Relaxed structures: LaRh2Si2N

In LaRh2Si2N, every N atom was replaced by C or P. Each began in the structure of LaRh2Si2N, and the atoms and the lattice relaxed within its symmetry.

LaRh2Si2N (I4/mmm), relaxed in LDA (VASP):
{"group": "I4/mmm", "cell": {"a": 3.971, "c": 11.689}, "sites": [["La", "2a", 0, 0, 0], ["N", "2b", 0, 0, 0.5], ["Rh", "4d", 0, 0.5, 0.25], ["Si", "4e", 0, 0, 0.353]]}

LaRh2Si2N (I4/mmm), relaxed in MS0 (VASP):
{"group": "I4/mmm", "cell": {"a": 4.021, "c": 11.682}, "sites": [["La", "2a", 0, 0, 0], ["N", "2b", 0, 0, 0.5], ["Rh", "4d", 0, 0.5, 0.25], ["Si", "4e", 0, 0, 0.353]]}

LaRh2Si2C (I4/mmm), relaxed in PBEsol (our DFT code):
{"group": "I4/mmm", "cell": {"a": 3.996, "c": 12.016}, "sites": [["C", "2b", 0, 0, 0.5], ["La", "2a", 0, 0, 0], ["Rh", "4d", 0, 0.5, 0.25], ["Si", "4e", 0, 0, 0.3515]]}

LaRh2Si2C (I4/mmm), relaxed in LDA (VASP):
{"group": "I4/mmm", "cell": {"a": 3.974, "c": 11.958}, "sites": [["C", "2b", 0, 0, 0.5], ["La", "2a", 0, 0, 0], ["Rh", "4d", 0, 0.5, 0.25], ["Si", "4e", 0, 0, 0.3516]]}

LaRh2Si2C (I4/mmm), relaxed in r2SCAN+SOC (our DFT code):
{"group": "I4/mmm", "cell": {"a": 4.029, "c": 12.011}, "sites": [["C", "2b", 0, 0, 0.5], ["La", "2a", 0, 0, 0], ["Rh", "4d", 0, 0.5, 0.25], ["Si", "4e", 0, 0, 0.3512]]}

LaRh2Si2C (I4/mmm), relaxed in MS0 (VASP):
{"group": "I4/mmm", "cell": {"a": 4.022, "c": 11.958}, "sites": [["C", "2b", 0, 0, 0.5], ["La", "2a", 0, 0, 0], ["Rh", "4d", 0, 0.5, 0.25], ["Si", "4e", 0, 0, 0.3518]]}

LaRh2Si2C (I4/mmm), relaxed in HSE06 (our DFT code):
{"group": "I4/mmm", "cell": {"a": 4.011, "c": 11.971}, "sites": [["C", "2b", 0, 0, 0.5], ["La", "2a", 0, 0, 0], ["Rh", "4d", 0, 0.5, 0.25], ["Si", "4e", 0, 0, 0.3509]]}

LaRh2Si2P (I4/mmm), unstable to distortion according to a learned potential, relaxed in PBEsol (our DFT code):
{"group": "I4/mmm", "cell": {"a": 4.105, "c": 13.396}, "sites": [["La", "2a", 0, 0, 0], ["P", "2b", 0, 0, 0.5], ["Rh", "4d", 0, 0.5, 0.25], ["Si", "4e", 0, 0, 0.3324]]}

LaRh2Si2P (I4/mmm), unstable to distortion according to a learned potential, relaxed in LDA (VASP):
{"group": "I4/mmm", "cell": {"a": 4.083, "c": 13.324}, "sites": [["La", "2a", 0, 0, 0], ["P", "2b", 0, 0, 0.5], ["Rh", "4d", 0, 0.5, 0.25], ["Si", "4e", 0, 0, 0.3325]]}

LaRh2Si2P (I4/mmm), unstable to distortion according to a learned potential, relaxed in r2SCAN+SOC (our DFT code):
{"group": "I4/mmm", "cell": {"a": 4.135, "c": 13.46}, "sites": [["La", "2a", 0, 0, 0], ["P", "2b", 0, 0, 0.5], ["Rh", "4d", 0, 0.5, 0.25], ["Si", "4e", 0, 0, 0.3315]]}

LaRh2Si2P (I4/mmm), unstable to distortion according to a learned potential, relaxed in MS0 (VASP):
{"group": "I4/mmm", "cell": {"a": 4.123, "c": 13.443}, "sites": [["La", "2a", 0, 0, 0], ["P", "2b", 0, 0, 0.5], ["Rh", "4d", 0, 0.5, 0.25], ["Si", "4e", 0, 0, 0.332]]}

LaRh2Si2P (I4/mmm), unstable to distortion according to a learned potential, relaxed in HSE06 (our DFT code):
{"group": "I4/mmm", "cell": {"a": 4.125, "c": 13.394}, "sites": [["La", "2a", 0, 0, 0], ["P", "2b", 0, 0, 0.5], ["Rh", "4d", 0, 0.5, 0.25], ["Si", "4e", 0, 0, 0.3304]]}

LaRh2Si2C (I4/mmm), held on the lattice of LaRh2Si2N, relaxed in r2SCAN (our DFT code):
{"group": "I4/mmm", "cell": {"a": 4.027, "c": 11.728}, "sites": [["C", "2b", 0, 0, 0.5], ["La", "2a", 0, 0, 0], ["Rh", "4d", 0, 0.5, 0.25], ["Si", "4e", 0, 0, 0.35]]}

LaRh2Si2C (I4/mmm), held on the lattice of LaRh2Si2N, relaxed in PBEsol (our DFT code):
{"group": "I4/mmm", "cell": {"a": 3.996, "c": 11.737}, "sites": [["C", "2b", 0, 0, 0.5], ["La", "2a", 0, 0, 0], ["Rh", "4d", 0, 0.5, 0.25], ["Si", "4e", 0, 0, 0.3503]]}

LaRh2Si2C (I4/mmm), held on the lattice of LaRh2Si2N, relaxed in LDA (VASP):
{"group": "I4/mmm", "cell": {"a": 3.971, "c": 11.689}, "sites": [["C", "2b", 0, 0, 0.5], ["La", "2a", 0, 0, 0], ["Rh", "4d", 0, 0.5, 0.25], ["Si", "4e", 0, 0, 0.3505]]}

LaRh2Si2C (I4/mmm), held on the lattice of LaRh2Si2N, relaxed in r2SCAN+SOC (our DFT code):
{"group": "I4/mmm", "cell": {"a": 4.027, "c": 11.731}, "sites": [["C", "2b", 0, 0, 0.5], ["La", "2a", 0, 0, 0], ["Rh", "4d", 0, 0.5, 0.25], ["Si", "4e", 0, 0, 0.3501]]}

LaRh2Si2C (I4/mmm), held on the lattice of LaRh2Si2N, relaxed in MS0 (VASP):
{"group": "I4/mmm", "cell": {"a": 4.021, "c": 11.682}, "sites": [["C", "2b", 0, 0, 0.5], ["La", "2a", 0, 0, 0], ["Rh", "4d", 0, 0.5, 0.25], ["Si", "4e", 0, 0, 0.3505]]}

LaRh2Si2C (I4/mmm), held on the lattice of LaRh2Si2N, relaxed in HSE06 (our DFT code):
{"group": "I4/mmm", "cell": {"a": 4.019, "c": 11.639}, "sites": [["C", "2b", 0, 0, 0.5], ["La", "2a", 0, 0, 0], ["Rh", "4d", 0, 0.5, 0.25], ["Si", "4e", 0, 0, 0.3491]]}
